Relaxed structures from a DFT study of an adlayer of cod on Ir(211)

They can include metastable forms and reference structures, such as a clean host or a free molecule. Learned potentials proposed many of the starting structures, and made any amorphous part.

A slab (C56H84Ir120), relaxed in rev-vdW-DF2 with the first 60 atoms held:
260
Lattice="13.643 0 0 -2.7286 13.3674 0 0 0 27.5" pbc="T T F"
Ir 6.822 0 6
Ir -0.273 1.337 6
Ir 6.276 2.674 6
Ir -0.819 4.01 6
Ir 5.73 5.347 6
Ir -1.364 6.684 6
Ir 5.184 8.02 6
Ir -1.91 9.357 6
Ir 4.639 10.694 6
Ir -2.456 12.031 6
Ir 2.183 0.446 6.788
Ir 8.732 1.782 6.788
Ir 1.637 3.119 6.788
Ir 8.186 4.456 6.788
Ir 1.091 5.792 6.788
Ir 7.64 7.129 6.788
Ir 0.546 8.466 6.788
Ir 7.094 9.803 6.788
Ir 0 11.139 6.788
Ir 6.549 12.476 6.788
Ir 11.187 0.891 7.575
Ir 4.093 2.228 7.575
Ir 10.642 3.565 7.575
Ir 3.547 4.901 7.575
Ir 10.096 6.238 7.575
Ir 3.002 7.575 7.575
Ir 9.55 8.912 7.575
Ir 2.456 10.248 7.575
Ir 9.004 11.585 7.575
Ir 1.91 12.922 7.575
Ir 0 0 8.363
Ir 6.549 1.337 8.363
Ir -0.546 2.674 8.363
Ir 6.003 4.01 8.363
Ir -1.091 5.347 8.363
Ir 5.457 6.684 8.363
Ir -1.637 8.02 8.363
Ir 4.912 9.357 8.363
Ir -2.183 10.694 8.363
Ir 4.366 12.031 8.363
Ir 9.004 0.446 9.151
Ir 1.91 1.782 9.151
Ir 8.459 3.119 9.151
Ir 1.364 4.456 9.151
Ir 7.913 5.792 9.151
Ir 0.819 7.129 9.151
Ir 7.367 8.466 9.151
Ir 0.273 9.803 9.151
Ir 6.822 11.139 9.151
Ir -0.273 12.476 9.151
Ir 4.366 0.891 9.938
Ir 10.914 2.228 9.938
Ir 3.82 3.565 9.938
Ir 10.369 4.901 9.938
Ir 3.274 6.238 9.938
Ir 9.823 7.575 9.938
Ir 2.729 8.912 9.938
Ir 9.277 10.248 9.938
Ir 2.183 11.585 9.938
Ir 8.732 12.922 9.938
Ir 13.347 1.338 10.719
Ir 6.251 2.669 10.701
Ir 12.799 4.004 10.723
Ir 5.704 5.348 10.719
Ir 12.268 6.672 10.712
Ir 5.156 8.009 10.724
Ir 11.704 9.35 10.712
Ir 4.613 10.691 10.707
Ir 11.155 12.027 10.721
Ir 4.067 13.361 10.717
Ir 2.158 0.44 11.463
Ir 8.701 1.78 11.459
Ir 1.612 3.126 11.49
Ir 8.158 4.458 11.472
Ir 1.068 5.764 11.493
Ir 7.607 7.117 11.481
Ir 0.52 8.444 11.455
Ir 7.072 9.795 11.461
Ir -0.026 11.137 11.455
Ir 6.526 12.465 11.456
Ir 11.184 0.897 12.264
Ir 4.09 2.225 12.253
Ir 10.648 3.57 12.322
Ir 3.547 4.884 12.299
Ir 10.092 6.231 12.267
Ir 3.011 7.558 12.285
Ir 9.56 8.921 12.317
Ir 2.465 10.261 12.261
Ir 9.015 11.596 12.33
Ir 1.929 12.938 12.306
Ir 0.007 0.001 13.119
Ir 6.552 1.343 13.112
Ir -0.526 2.679 13.12
Ir 5.999 3.987 13.073
Ir -1.091 5.341 13.117
Ir 12.002 8.015 13.108
Ir 4.905 9.366 13.083
Ir -2.172 10.7 13.102
Ir 4.371 12.024 13.139
Ir 5.465 6.719 13.229
Ir 8.947 0.435 13.757
Ir 1.884 1.757 13.786
Ir 8.427 3.113 13.777
Ir 0.787 7.122 13.76
Ir 7.395 8.497 13.775
Ir 0.22 9.787 13.751
Ir 6.803 11.113 13.783
Ir -0.291 12.47 13.782
Ir 7.874 5.767 13.864
Ir 1.338 4.409 14.023
Ir 10.828 2.224 14.511
Ir 3.789 3.496 14.494
Ir 9.77 7.539 14.515
Ir 2.538 8.911 14.535
Ir 2.07 11.511 14.537
Ir 4.327 0.867 14.61
Ir 10.338 4.85 14.642
Ir 3.139 6.207 14.606
Ir 9.349 10.209 14.638
Ir 8.585 12.922 14.572
C 5.576 6.694 15.364
H 5.085 8.782 15.455
H 6.207 4.689 15.573
H 4.626 6.034 15.622
C 6.653 5.699 15.65
H -0.777 6.623 16.044
C 5.387 7.983 16.161
H -1.489 9.782 16.233
C 11.483 0.907 16.256
H 6.977 1.431 16.308
C 1.34 4.7 16.256
H 0.31 5.078 16.306
H -1.227 11.498 16.331
H 10.219 12.067 16.343
H -0.005 0.738 16.357
H 10.741 1.805 16.353
C 10.803 6.084 16.44
H 4.736 10.958 16.366
C 10.371 10.992 16.421
C 4.867 1.89 16.469
H 11.865 7.977 16.503
C 2.599 10.898 16.505
H 1.154 2.584 16.592
H 12.01 4.325 16.614
C 2.34 5.781 16.555
H 7.448 8.395 16.6
C 2.422 9.418 16.565
C 8.024 13.078 16.605
C 4.271 0.604 16.713
H 4.227 2.751 16.728
C 10.956 4.647 16.659
H 8.22 4.921 16.711
C 12.039 6.914 16.714
H 6.643 3.1 16.762
H 1.839 6.709 16.843
H 4.502 7.833 16.786
C 9.281 10.167 16.827
C -1.837 10.685 16.76
C 12.802 1.177 16.932
C 6.305 2.063 16.913
H 12.958 2.26 16.903
C 7.518 5.742 16.884
H 9.921 6.487 16.942
H 8.132 6.645 16.905
H 3.32 8.918 16.942
H 8.864 0.679 17.001
H 8.307 10.64 16.991
C 3.944 11.336 17.039
H 1.767 11.401 17.032
H 6.088 12.274 17.02
H 4.037 12.432 17.026
H 2.296 13.222 16.957
C 1.513 3.471 17.127
H 4.172 4.741 17.072
H 0.872 8.017 17.148
C 6.472 8.539 17.081
H 6.342 9.634 17.097
H 8.647 12.359 17.135
H 0.424 9.703 17.233
H 2.581 3.289 17.294
C 6.696 13.142 17.292
H 2.29 1.176 17.372
C 1.249 9.009 17.42
H -0.141 12.805 17.366
C 3.511 5.509 17.512
H 4.106 6.426 17.546
C 3.052 0.415 17.571
H 8.91 8.168 17.631
H 10.397 2.859 17.735
H 9.136 4.063 17.724
H 10.565 8.707 17.733
C 10.221 3.942 17.785
C 9.533 9.05 17.806
H 5.984 4.88 18.177
H -0.809 5.637 18.219
C -1.191 6.664 18.186
H -0.29 3.386 18.308
C 6.861 5.547 18.256
C -1.506 10.528 18.291
H 9.983 12.91 18.34
C 12.815 0.633 18.378
C 6.424 1.653 18.413
H 4.31 9.686 18.397
H 6.399 0.553 18.469
C 0.785 3.52 18.5
H -0.348 7.31 18.453
C 6.385 8.045 18.505
H -1.38 9.456 18.502
C 4.182 10.775 18.473
H -0.51 10.967 18.451
H 0.167 0.818 18.813
H 7.416 1.967 18.786
C 6.96 13.093 18.824
H 7.571 4.99 18.899
C 1.653 8.99 18.921
H 5.131 11.172 18.866
C 3.305 5.108 19.001
C 6.499 6.799 18.989
H 2.532 8.323 19.009
H 7.478 12.137 19.031
C 3.503 0.434 19.058
H 1.087 2.608 19.051
H 3.459 4.027 19.08
C 10.693 4.383 19.195
C 11.354 6.815 19.197
H 6.143 8.816 19.244
C 9.213 9.543 19.228
H 8.154 9.857 19.249
H 1.482 12.969 19.182
C 11.763 1.217 19.278
C 5.347 2.221 19.3
H 11.756 4.11 19.289
C 11.234 11.115 19.343
H 5.991 13.038 19.344
C 10.475 0.862 19.434
C 0.91 4.691 19.439
C 3.062 11.064 19.425
H 0.85 8.505 19.5
C 4.127 1.715 19.555
H 4.122 5.577 19.572
C 10.541 5.826 19.592
H 11.204 7.809 19.625
C 1.957 10.316 19.577
H 2.632 0.196 19.693
C 2.002 5.427 19.652
H 5.586 3.18 19.774
C 10.038 10.677 19.759
H 12.092 2.075 19.873
H 10.155 3.755 19.924
H 9.251 8.689 19.93
H -2.001 11.982 19.873
H 0.012 4.922 20.021
H 3.143 11.985 20.013
H 9.898 1.477 20.135
H 6.339 6.674 20.067
H 3.492 2.303 20.228
H 9.743 6.062 20.306
H 1.196 10.681 20.276
H 1.957 6.25 20.371
H 9.58 11.221 20.594
